Relaxed structures from a DFT study of an O vacancy near the interface of SiO2 on the polar faces of 4H-SiC

They can include metastable forms and reference structures, such as a clean host or a free molecule. Learned potentials proposed many of the starting structures, and made any amorphous part.

A periodic cell (C91H8O62Si120, charge +2), relaxed in r2SCAN:
281
Lattice="11.0972 0 0 -0.4268 11.089 0 -0.8096 0.6209 25.9901" pbc="T T T"
C 4.057 4.633 0.491
C 4.933 1.633 0.631
C 3.172 7.625 0.611
C 10.854 0.109 0.747
C 7.966 1.042 0.711
C 1.886 2.381 0.745
C 0.966 5.293 0.699
C 6.162 6.859 0.683
C 8.281 9.026 0.683
C 2.32 10.561 0.743
C 10.013 3.046 0.768
C 7.031 3.885 0.761
C 9.191 6.058 0.786
C 0.189 8.287 0.788
C 5.306 9.814 0.765
Si 3.626 2.899 1.218
Si 2.756 5.859 1.156
Si 6.589 2.173 1.332
Si 5.734 5.129 1.277
Si 7.85 7.33 1.338
Si 4.878 8.085 1.316
Si 1.901 8.823 1.328
Si 7.032 10.322 1.251
Si 4.033 11.044 1.344
Si 1.459 0.659 1.364
Si 0.599 3.573 1.371
Si 8.735 4.31 1.374
Si -0.223 6.597 1.428
Si 9.982 9.502 1.362
Si 9.635 1.362 1.481
C 2.752 5.837 3.114
C 1.472 0.663 3.249
C 6.6 2.142 3.221
C 3.623 2.891 3.152
C 8.739 4.35 3.249
C 5.731 5.104 3.182
C 7.882 7.311 3.22
C 4.883 8.065 3.203
C 1.91 8.8 3.22
C 10.006 9.515 3.247
C 7.04 10.305 3.177
C 4.04 11.029 3.228
C 9.606 1.381 3.319
C 0.622 3.603 3.251
C -0.217 6.565 3.275
Si 3.187 1.173 3.848
Si 5.311 3.381 3.832
Si 2.343 4.12 3.812
Si 7.439 5.588 3.845
Si 4.451 6.336 3.814
Si 1.503 7.071 3.844
Si 6.592 8.568 3.826
Si 6.172 0.423 3.852
Si 0.213 1.889 3.913
Si 8.3 2.626 3.881
Si 10.446 4.838 3.882
Si 9.583 7.803 3.882
Si 3.61 9.304 3.856
Si 0.623 10.023 3.872
Si 8.728 10.747 3.89
C 6.177 0.406 5.748
C 5.32 3.369 5.735
C 2.349 4.115 5.727
C 7.449 5.586 5.738
C 4.46 6.333 5.719
C 1.5 7.064 5.74
C 6.597 8.556 5.727
C 3.19 1.162 5.753
C 0.207 1.887 5.79
C 8.303 2.621 5.763
C 10.449 4.84 5.762
C 9.592 7.798 5.763
C 3.614 9.294 5.752
C 0.628 10.02 5.769
C 8.731 10.745 5.773
Si 1.49 0.657 6.403
Si 9.587 1.385 6.387
Si 6.594 2.124 6.377
Si 3.62 2.88 6.384
Si 0.646 3.616 6.38
Si 8.735 4.349 6.37
Si 5.738 5.098 6.357
Si 2.771 5.832 6.378
Si -0.207 6.567 6.37
Si 7.873 7.316 6.361
Si 4.892 8.056 6.368
Si 1.916 8.788 6.388
Si 10.02 9.522 6.399
Si 7.024 10.267 6.395
Si 4.045 11.014 6.39
C 8.738 4.345 8.249
C 5.734 5.1 8.241
C -0.204 6.572 8.246
C 7.87 7.323 8.237
C 1.486 0.66 8.294
C 9.583 1.379 8.263
C 6.589 2.114 8.262
C 3.621 2.875 8.284
C 0.651 3.616 8.261
C 2.768 5.832 8.276
C 4.894 8.055 8.264
C 1.915 8.788 8.279
C 10.018 9.526 8.284
C 7.022 10.269 8.288
C 4.043 11.011 8.288
Si 7.001 3.843 8.844
Si 9.173 6.101 8.831
Si 7.884 0.903 8.931
Si 4.892 1.639 8.95
Si 1.921 2.387 8.934
Si 10.048 3.091 8.864
Si 4.043 4.595 8.923
Si 1.064 5.333 8.915
Si 6.173 6.818 8.892
Si 3.199 7.554 8.921
Si 0.209 8.289 8.909
Si 8.307 9.034 8.914
Si 5.32 9.772 8.932
Si 2.343 10.511 8.925
Si -0.653 11.253 8.922
C 10.061 3.073 10.729
C 6.991 3.834 10.694
C 9.171 6.104 10.678
C 7.886 0.907 10.843
C 1.918 2.397 10.838
C 4.046 4.597 10.828
C 1.062 5.327 10.82
C 6.173 6.817 10.785
C 3.201 7.557 10.824
C 0.201 8.284 10.797
C 8.304 9.033 10.808
C 5.32 9.773 10.837
C 2.338 10.513 10.812
C -0.66 11.261 10.813
C 4.889 1.64 10.877
Si 8.731 4.346 11.117
Si 1.479 0.666 11.433
Si 5.775 5.084 11.404
Si -0.249 6.547 11.407
Si 7.885 7.288 11.399
Si 1.902 8.791 11.437
Si 10.018 9.532 11.424
Si 9.589 1.406 11.494
Si 6.611 2.153 11.478
Si 3.608 2.893 11.524
Si 0.611 3.611 11.478
Si 2.77 5.835 11.468
Si 4.907 8.051 11.48
Si 7.028 10.267 11.477
Si 4.03 10.991 11.504
C 8.759 4.304 12.84
C 1.489 0.662 13.284
C 5.83 5.063 13.278
C -0.267 6.509 13.298
C 7.915 7.245 13.283
C 1.89 8.782 13.306
C 10.029 9.535 13.291
C 6.631 2.16 13.407
C 0.576 3.606 13.42
C 2.794 5.844 13.366
C 4.93 8.038 13.412
C 7.033 10.255 13.37
C 4.033 10.969 13.421
C 9.591 1.416 13.479
C 3.595 2.91 13.484
Si 7.646 5.421 13.817
Si 8.363 2.86 13.92
Si 10.207 4.778 13.872
Si 4.561 6.286 13.939
Si 1.431 7.06 13.917
Si 9.611 7.785 13.854
Si 0.629 10.032 13.918
Si 6.179 0.414 14.013
Si 3.172 1.136 13.997
Si 0.235 1.858 14.027
Si 5.36 3.403 13.996
Si 6.67 8.496 13.992
Si 8.739 10.731 14.013
Si 2.251 4.189 14.068
Si 3.567 9.207 14.053
C 8.726 4.404 15.164
H 1.265 7.136 15.362
O 9.563 7.859 15.477
O 6.072 0.436 15.624
O 2.963 1.018 15.622
O 5.542 3.633 15.619
O 4.799 6.158 15.56
O 6.997 8.473 15.617
O 0.676 10.21 15.557
O 8.747 10.402 15.639
O 0.443 1.661 15.678
O 1.971 4.501 15.667
O 3.337 8.949 15.659
H 8.703 4.454 16.25
Si 8.498 8.871 16.19
Si 1.534 0.541 16.26
Si 5.186 4.918 16.547
H 10.408 1.968 17.131
Si 2.4 5.152 17.106
O 2.489 6.765 17.095
Si 3.115 8.266 17.136
Si 6.26 0.764 17.194
O 7.431 1.876 17.306
O 3.865 4.541 17.393
O 6.235 5.335 17.695
O 8.773 8.619 17.735
O 4.895 1.406 17.812
O 4.588 8.233 17.777
O 6.196 10.419 17.888
O 1.212 11.503 17.856
O 9.993 1.761 17.978
O 2.109 9.114 18.076
O 1.486 4.633 18.329
Si 8.556 2.347 18.382
O 8.621 3.985 18.498
Si 5.626 9.095 18.66
Si 8.359 7.73 19.048
Si 1.466 10.312 18.961
O 6.76 8.048 19.138
Si 4.518 2.224 19.172
O 2.952 2.628 19.262
Si 5.802 5.065 19.287
O 5.457 3.495 19.403
Si 8.598 5.29 19.511
Si 1.853 3.739 19.65
O 0.036 9.982 19.621
H 4.708 5.929 19.72
O 8.111 1.616 19.762
O 4.851 9.628 19.956
O 0.473 3.078 20.175
O 7.119 5.294 20.203
O 2.47 10.655 20.205
O 9.095 8.458 20.295
O 4.885 1.215 20.371
O 9.719 4.951 20.644
Si 4.026 10.786 20.692
Si 10.049 9.671 20.78
O 2.413 4.678 20.881
Si 8.643 1.21 21.227
O 9.166 10.975 21.182
Si -0.578 3.674 21.268
O 9.521 2.494 21.723
O 1.048 6.755 21.743
O -0.262 9.088 22.084
O 7.341 0.946 22.186
Si 1.621 5.29 22.16
O 4.514 10.653 22.236
O 0.352 4.292 22.476
Si 0.179 7.691 22.738
Si 5.623 11.527 23.045
O 9.957 6.832 23.192
O 2.503 5.53 23.507
O 5.227 1.571 23.83
O 1.123 7.952 24.042
O 8.828 4.471 24.092
O 4.099 3.707 24.209
O 9.767 2.033 24.308
O 5.077 5.988 24.301
O 3.936 8.182 24.257
O 6.687 8.24 24.272
O 2.41 10.129 24.331
O 8.719 10.369 24.32
O 6.17 10.66 24.292
O 0.004 11.235 24.321
O 2.614 1.597 24.358
Si 9.591 5.888 24.435
Si 3.666 5.184 24.578
Si 4.074 2.209 24.725
Si 2.441 8.569 24.741
Si 5.321 7.512 24.796
Si 7.32 9.673 24.809
Si 1.504 11.325 24.882
Si 9.637 11.623 24.863
Si 8.8 3.124 25.023
O 7.446 2.139 25.317
O -0.1 5.692 25.278
O 8.562 6.772 25.351
H 0.994 3.013 25.64
H 6.251 4.491 25.656
H -0.639 8.859 25.682
H 4.467 10.445 25.662

A periodic cell (C91H8O62Si120, charge +2), relaxed in r2SCAN:
281
Lattice="11.0972 0 0 -0.4268 11.089 0 -0.8096 0.6209 25.9901" pbc="T T T"
C 4.062 4.659 0.5
C 4.926 1.659 0.626
C 3.154 7.639 0.591
C 10.844 0.139 0.71
C 7.956 1.056 0.719
C 1.888 2.402 0.739
C 10.018 3.065 0.745
C 0.969 5.32 0.71
C 6.153 6.884 0.682
C 8.275 9.045 0.684
C 2.311 10.576 0.734
C 7.03 3.906 0.76
C 9.176 6.081 0.795
C 0.177 8.306 0.781
C 5.298 9.832 0.762
Si 3.623 2.919 1.23
Si 2.748 5.872 1.163
Si 6.594 2.193 1.334
Si 5.741 5.149 1.29
Si 7.851 7.337 1.34
Si 4.867 8.102 1.314
Si 1.887 8.833 1.326
Si 7.027 10.336 1.261
Si 4.029 11.06 1.345
Si 1.456 0.681 1.357
Si 0.606 3.596 1.366
Si 8.735 4.331 1.373
Si -0.231 6.602 1.42
Si 9.982 9.521 1.353
Si 9.629 1.382 1.472
C 2.749 5.856 3.112
C 1.465 0.68 3.237
C 6.593 2.161 3.219
C 3.619 2.911 3.151
C 0.617 3.622 3.243
C 8.737 4.364 3.245
C 5.729 5.124 3.184
C 7.874 7.331 3.219
C 4.873 8.083 3.198
C 1.903 8.817 3.213
C 10 9.538 3.235
C 7.032 10.322 3.177
C 4.032 11.049 3.223
C 9.602 1.4 3.307
C -0.225 6.584 3.272
Si 6.169 0.439 3.849
Si 3.182 1.189 3.843
Si 5.31 3.397 3.833
Si 2.339 4.137 3.81
Si 7.44 5.604 3.844
Si 4.448 6.352 3.814
Si 1.494 7.084 3.839
Si 6.588 8.581 3.824
Si 0.209 1.907 3.905
Si 8.298 2.642 3.877
Si 10.444 4.854 3.88
Si 9.581 7.818 3.873
Si 3.604 9.318 3.852
Si 0.618 10.039 3.865
Si 8.725 10.763 3.883
C 6.17 0.423 5.744
C 3.184 1.179 5.748
C 5.315 3.386 5.736
C 2.344 4.131 5.724
C 7.445 5.601 5.737
C 4.456 6.348 5.72
C 1.494 7.08 5.737
C 6.591 8.571 5.726
C 3.609 9.31 5.749
C 0.202 1.903 5.782
C 8.298 2.637 5.76
C 10.444 4.855 5.761
C 9.586 7.815 5.758
C 0.623 10.037 5.762
C 8.726 10.762 5.767
Si 1.483 0.674 6.394
Si 9.581 1.401 6.379
Si 6.588 2.143 6.371
Si 3.614 2.898 6.378
Si 0.641 3.634 6.373
Si 8.729 4.365 6.367
Si 5.733 5.115 6.356
Si 2.764 5.849 6.373
Si -0.215 6.584 6.363
Si 7.867 7.333 6.355
Si 4.886 8.072 6.363
Si 1.909 8.804 6.38
Si 10.012 9.539 6.389
Si 7.017 10.283 6.386
Si 4.038 11.032 6.381
C 5.733 5.112 8.246
C -0.21 6.583 8.244
C 7.866 7.334 8.237
C 1.483 0.673 8.29
C 9.581 1.394 8.258
C 6.585 2.129 8.261
C 3.618 2.887 8.285
C 0.648 3.63 8.257
C 8.733 4.358 8.251
C 2.764 5.844 8.277
C 4.89 8.066 8.264
C 1.911 8.8 8.276
C 10.015 9.538 8.278
C 7.018 10.282 8.285
C 4.038 11.024 8.285
Si 6.996 3.856 8.845
Si 9.165 6.113 8.826
Si 7.878 0.92 8.914
Si 4.888 1.653 8.938
Si 1.914 2.403 8.922
Si 10.044 3.109 8.851
Si 4.039 4.61 8.915
Si 1.058 5.348 8.905
Si 6.168 6.832 8.888
Si 3.192 7.567 8.911
Si 0.202 8.302 8.895
Si 8.302 9.047 8.898
Si 5.312 9.786 8.916
Si 2.336 10.525 8.914
Si -0.659 11.268 8.905
C 10.059 3.094 10.72
C 6.989 3.838 10.709
C 9.166 6.112 10.682
C 7.884 0.919 10.838
C 1.915 2.407 10.838
C 4.045 4.607 10.832
C 1.059 5.34 10.824
C 6.17 6.825 10.797
C 3.196 7.565 10.826
C 0.199 8.292 10.793
C 8.303 9.041 10.802
C 5.314 9.781 10.831
C 2.334 10.522 10.813
C -0.66 11.271 10.806
C 4.887 1.646 10.882
Si 8.738 4.348 11.117
Si 1.48 0.673 11.416
Si 5.776 5.086 11.402
Si -0.251 6.556 11.393
Si 7.889 7.294 11.389
Si 1.9 8.796 11.419
Si 10.022 9.538 11.396
Si 7.026 10.272 11.436
Si 9.596 1.424 11.451
Si 6.609 2.15 11.474
Si 3.609 2.9 11.501
Si 0.614 3.62 11.46
Si 2.771 5.84 11.456
Si 4.903 8.057 11.462
Si 4.03 10.994 11.484
C 8.743 4.325 12.847
C 1.487 0.673 13.287
C 5.822 5.068 13.3
C -0.276 6.521 13.303
C 7.91 7.26 13.299
C 1.879 8.788 13.304
C 10.028 9.549 13.279
C 7.032 10.261 13.334
C 9.595 1.447 13.442
C 0.579 3.623 13.438
C 2.792 5.852 13.376
C 4.917 8.051 13.423
C 4.028 10.97 13.431
C 6.622 2.146 13.461
C 3.595 2.916 13.474
Si 7.645 5.428 13.817
Si 9.612 7.799 13.843
Si 8.367 2.866 13.907
Si 10.205 4.784 13.866
Si 4.56 6.295 13.933
Si 1.425 7.061 13.897
Si 0.628 10.04 13.9
Si 8.741 10.773 13.914
Si 6.18 0.373 14
Si 3.176 1.149 13.966
Si 0.233 1.871 14.002
Si 5.349 3.403 13.997
Si 6.664 8.509 13.955
Si 3.548 9.208 14.04
Si 2.268 4.186 14.056
C 8.736 4.398 15.175
H 1.258 7.13 15.345
O 9.567 7.925 15.495
O 2.992 1.05 15.613
O 4.804 6.193 15.579
O 6.99 8.546 15.608
O 0.699 10.214 15.561
O 8.738 10.513 15.56
O 0.43 1.65 15.683
O 5.48 3.624 15.652
O 2.082 4.455 15.7
O 3.278 8.952 15.68
O 5.67 11.256 15.665
Si 8.499 8.986 16.068
Si 1.566 0.558 16.217
H 8.723 4.445 16.262
Si 5.22 4.955 16.537
H 10.452 1.457 17.049
Si 2.428 5.137 17.126
Si 2.954 8.259 17.11
Si 6.305 0.571 17.177
O 2.347 6.759 17.153
O 7.531 1.587 17.299
O 3.944 4.693 17.509
O 6.38 5.296 17.641
O 8.726 8.985 17.67
O 1.694 0.471 17.832
O 4.453 8.153 17.774
O 4.977 1.185 17.86
O 10.082 1.223 17.925
O 2.068 9.146 18.153
O 6.347 10.237 18.154
Si 8.697 1.85 18.367
O 1.546 4.532 18.355
O 8.794 3.446 18.662
Si 5.345 8.944 18.785
Si 7.799 9.222 18.907
Si 1.453 10.412 18.972
Si 4.663 2.145 19.156
Si 6.038 4.944 19.204
O 6.67 8.118 19.231
O 3.14 2.646 19.293
O 5.704 3.357 19.266
Si 2.002 3.715 19.68
O 0.01 10.168 19.672
O 8.212 1.151 19.762
H 5.029 5.799 19.816
Si 8.722 4.242 20.037
O 4.593 9.555 20.019
O 7.385 5.068 20.166
O 8.614 9.55 20.218
O 2.416 10.812 20.248
O 0.672 2.938 20.283
O 5.002 1.177 20.392
O 10.067 4.983 20.485
Si 3.957 10.83 20.784
O 2.473 4.716 20.895
Si 10.049 10.042 20.875
Si 8.65 1.269 21.316
O 9.221 2.933 21.299
Si -0.312 3.731 21.281
O 9.554 11.464 21.557
O 1.026 6.765 21.721
O -0.485 8.996 21.951
O 7.355 1.056 22.231
Si 1.719 5.374 22.193
O 4.544 10.687 22.278
O 0.49 4.284 22.545
Si 0.112 7.687 22.711
Si 5.619 11.596 23.119
O 9.933 6.782 23.158
O 2.566 5.669 23.514
O 5.213 1.665 23.811
O 8.858 4.46 24.046
O 1.076 8.048 23.958
O 9.71 2.025 24.174
O 4.003 3.741 24.173
O 3.908 8.173 24.238
O 6.646 8.297 24.244
O 2.613 1.597 24.333
O 5.103 6.003 24.304
O 2.403 10.148 24.309
O 8.712 10.372 24.286
O 6.192 10.722 24.314
O 0.001 11.259 24.289
Si 9.577 5.892 24.465
Si 3.687 5.227 24.626
Si 4.04 2.257 24.746
Si 2.416 8.586 24.734
Si 5.309 7.537 24.81
Si 7.319 9.69 24.834
Si 9.626 11.639 24.837
Si 1.496 11.336 24.89
Si 8.801 3.125 25.015
O 7.457 2.142 25.302
O -0.093 5.725 25.256
O 8.51 6.758 25.326
H 1.004 3.037 25.633
H 6.255 4.518 25.655
H -0.649 8.878 25.675
H 4.451 10.462 25.661

A periodic cell (C91H8O62Si120, charge +1, net moment 1 μB), relaxed in r2SCAN:
281
Lattice="11.0972 0 0 -0.4268 11.089 0 -0.8096 0.6209 25.9901" pbc="T T T"
C 4.069 4.644 0.511
C 4.929 1.644 0.645
C 3.178 7.63 0.629
C 10.849 0.129 0.72
C 7.963 1.044 0.725
C 1.893 2.39 0.747
C 0.977 5.307 0.718
C 6.164 6.869 0.697
C 8.28 9.033 0.688
C 2.318 10.562 0.743
C 10.023 3.054 0.754
C 7.037 3.892 0.768
C 9.185 6.069 0.806
C 0.186 8.294 0.788
C 5.306 9.82 0.773
Si 3.628 2.906 1.239
Si 2.758 5.859 1.172
Si 6.599 2.179 1.341
Si 5.747 5.135 1.298
Si 7.859 7.326 1.348
Si 4.883 8.09 1.334
Si 1.898 8.821 1.339
Si 7.035 10.324 1.267
Si 1.461 0.668 1.362
Si 0.612 3.584 1.373
Si 8.742 4.319 1.38
Si -0.222 6.59 1.426
Si 9.988 9.51 1.357
Si 4.034 11.045 1.355
Si 9.634 1.372 1.479
C 2.752 5.843 3.121
C 1.468 0.669 3.243
C 6.597 2.15 3.225
C 3.621 2.899 3.159
C 0.62 3.61 3.25
C 5.733 5.111 3.192
C 7.88 7.32 3.227
C 4.881 8.072 3.213
C 1.907 8.806 3.224
C 10.003 9.526 3.24
C 7.036 10.311 3.183
C 4.035 11.035 3.232
C 9.605 1.389 3.313
C 8.74 4.353 3.251
C -0.22 6.572 3.278
Si 3.185 1.177 3.85
Si 5.313 3.385 3.839
Si 2.341 4.125 3.818
Si 4.451 6.34 3.822
Si 1.498 7.072 3.847
Si 6.594 8.57 3.834
Si 6.172 0.427 3.855
Si 0.212 1.895 3.911
Si 8.301 2.63 3.883
Si 10.447 4.843 3.885
Si 7.443 5.593 3.85
Si 9.585 7.807 3.88
Si 3.608 9.306 3.861
Si 0.621 10.027 3.871
Si 8.729 10.752 3.888
C 6.17 0.412 5.747
C 5.314 3.376 5.739
C 2.343 4.121 5.729
C 7.444 5.591 5.741
C 4.455 6.338 5.725
C 1.494 7.069 5.742
C 6.591 8.561 5.732
C 3.183 1.168 5.752
C 0.201 1.893 5.786
C 8.298 2.627 5.763
C 10.444 4.845 5.764
C 9.586 7.805 5.763
C 3.608 9.299 5.755
C 0.622 10.026 5.766
C 8.725 10.752 5.77
Si 1.481 0.664 6.399
Si 9.58 1.391 6.383
Si 6.587 2.132 6.375
Si 3.613 2.888 6.383
Si 0.639 3.624 6.379
Si 8.729 4.355 6.371
Si 5.731 5.106 6.359
Si 2.763 5.839 6.38
Si -0.216 6.574 6.369
Si 7.866 7.323 6.361
Si 4.885 8.062 6.369
Si 1.907 8.793 6.386
Si 10.011 9.528 6.395
Si 7.016 10.273 6.392
Si 4.036 11.021 6.386
C 8.73 4.35 8.25
C 5.727 5.105 8.245
C -0.214 6.574 8.248
C 7.862 7.325 8.238
C 1.477 0.664 8.289
C 9.576 1.385 8.257
C 6.581 2.12 8.259
C 3.612 2.879 8.284
C 0.643 3.621 8.259
C 2.758 5.835 8.28
C 4.885 8.056 8.266
C 1.906 8.789 8.278
C 10.011 9.528 8.281
C 7.014 10.273 8.285
C 4.033 11.013 8.284
Si 6.992 3.851 8.841
Si 9.161 6.106 8.831
Si 7.873 0.91 8.916
Si 4.881 1.644 8.937
Si 1.908 2.393 8.925
Si 10.039 3.099 8.855
Si 4.033 4.601 8.919
Si 1.052 5.338 8.913
Si 6.163 6.824 8.892
Si 3.187 7.558 8.919
Si 0.197 8.293 8.903
Si 8.296 9.038 8.904
Si 5.308 9.775 8.92
Si 2.328 10.514 8.913
Si -0.666 11.258 8.909
C 10.049 3.085 10.72
C 6.982 3.839 10.695
C 9.158 6.107 10.682
C 7.874 0.912 10.83
C 1.905 2.397 10.836
C 4.036 4.599 10.83
C 1.05 5.331 10.827
C 6.162 6.82 10.794
C 3.19 7.556 10.831
C 0.191 8.283 10.797
C 8.294 9.033 10.802
C 5.306 9.771 10.827
C 2.318 10.511 10.803
C -0.672 11.263 10.804
C 4.876 1.637 10.868
Si 8.729 4.343 11.114
Si 1.466 0.663 11.415
Si 5.768 5.082 11.4
Si -0.261 6.548 11.402
Si 7.878 7.288 11.397
Si 1.893 8.787 11.428
Si 10.011 9.53 11.404
Si 7.018 10.266 11.441
Si 9.583 1.413 11.457
Si 6.601 2.154 11.453
Si 3.6 2.889 11.5
Si 0.603 3.61 11.466
Si 2.763 5.83 11.465
Si 4.897 8.05 11.473
Si 4.012 10.981 11.472
C 8.734 4.324 12.842
C 1.468 0.661 13.277
C 5.811 5.068 13.289
C -0.29 6.515 13.306
C 7.896 7.257 13.3
C 1.872 8.778 13.31
C 10.012 9.542 13.279
C 7.015 10.262 13.335
C 9.578 1.435 13.443
C 6.611 2.162 13.395
C 0.566 3.611 13.435
C 2.781 5.84 13.381
C 4.913 8.042 13.427
C 4.002 10.956 13.389
C 3.583 2.904 13.465
Si 7.632 5.424 13.815
Si 6.149 0.406 13.933
Si 8.35 2.86 13.892
Si 10.192 4.776 13.867
Si 4.552 6.287 13.943
Si 1.412 7.052 13.905
Si 9.595 7.796 13.857
Si 0.613 10.027 13.9
Si 8.722 10.758 13.939
Si 3.16 1.131 13.954
Si 0.217 1.857 14.005
Si 5.34 3.4 13.978
Si 6.657 8.512 13.98
Si 2.256 4.171 14.059
Si 3.544 9.193 14.058
C 8.714 4.385 15.168
H 1.243 7.119 15.35
O 5.969 0.384 15.544
O 9.547 7.914 15.494
O 2.965 1.017 15.592
O 5.486 3.622 15.621
O 4.794 6.166 15.583
O 6.987 8.548 15.62
O 0.681 10.195 15.554
O 8.731 10.489 15.575
O 0.411 1.63 15.676
O 2.063 4.418 15.7
O 3.308 8.9 15.695
Si 8.495 8.97 16.141
Si 1.544 0.537 16.218
H 8.694 4.424 16.255
Si 5.209 4.923 16.544
Si 6.059 0.683 17.094
H 10.362 1.383 17.061
Si 2.409 5.098 17.132
O 2.306 6.714 17.133
Si 2.987 8.194 17.138
O 7.419 1.536 17.305
O 3.926 4.649 17.503
O 6.369 5.239 17.645
O 4.839 1.585 17.665
O 8.797 8.903 17.709
O 1.67 0.447 17.827
O 5.681 10.344 17.849
O 9.993 1.15 17.932
O 4.42 7.99 17.871
O 2.072 9.123 18.121
Si 8.59 1.764 18.356
O 1.533 4.481 18.362
O 8.749 3.377 18.646
Si 5.354 8.995 18.688
Si 1.484 10.384 18.961
Si 4.644 2.219 19.137
O 6.723 8.221 19.09
Si 8.042 9.187 19.108
Si 6.04 5.006 19.237
O 3.11 2.612 19.406
O 5.618 3.459 19.445
Si 1.972 3.686 19.706
O 0.079 10.138 19.724
O 8.113 1.154 19.783
H 5.095 5.955 19.806
Si 8.716 4.199 19.998
O 7.426 5.092 20.149
O 4.658 9.433 20.065
O 5.117 1.078 20.168
O 2.49 10.799 20.186
O 0.661 2.891 20.311
O 8.994 8.874 20.388
O 10.062 4.918 20.478
Si 4.044 10.78 20.68
O 2.443 4.704 20.906
Si -0.941 9.868 20.939
Si 8.633 1.191 21.295
O 9.237 2.85 21.312
Si -0.338 3.673 21.297
O 9.454 11.273 21.488
O 1.046 6.744 21.768
O -0.21 9.091 22.144
Si 1.703 5.332 22.211
O 4.53 10.764 22.224
O 7.371 1.044 22.273
O 0.463 4.254 22.558
Si 0.19 7.673 22.792
Si 5.622 11.581 23.109
O 9.96 6.811 23.193
O 2.566 5.603 23.53
O 5.242 1.634 23.866
O 8.858 4.458 24.056
O 1.136 7.919 24.079
O 9.729 2.025 24.19
O 4.042 3.717 24.202
O 2.631 1.574 24.347
O 5.106 5.988 24.318
O 3.94 8.176 24.266
O 6.677 8.259 24.265
O 2.385 10.111 24.317
O 8.71 10.373 24.302
O 6.17 10.665 24.294
O 0.004 11.261 24.305
Si 9.589 5.887 24.469
Si 3.695 5.2 24.635
Si 4.056 2.231 24.765
Si 5.331 7.518 24.824
Si 2.451 8.563 24.779
Si 7.321 9.674 24.832
Si 9.628 11.636 24.846
Si 1.502 11.316 24.894
Si 8.81 3.12 25.018
O 7.474 2.123 25.311
O -0.092 5.678 25.272
O 8.528 6.75 25.341
H 1.01 3.026 25.641
H 6.259 4.504 25.663
H -0.637 8.867 25.683
H 4.461 10.446 25.671
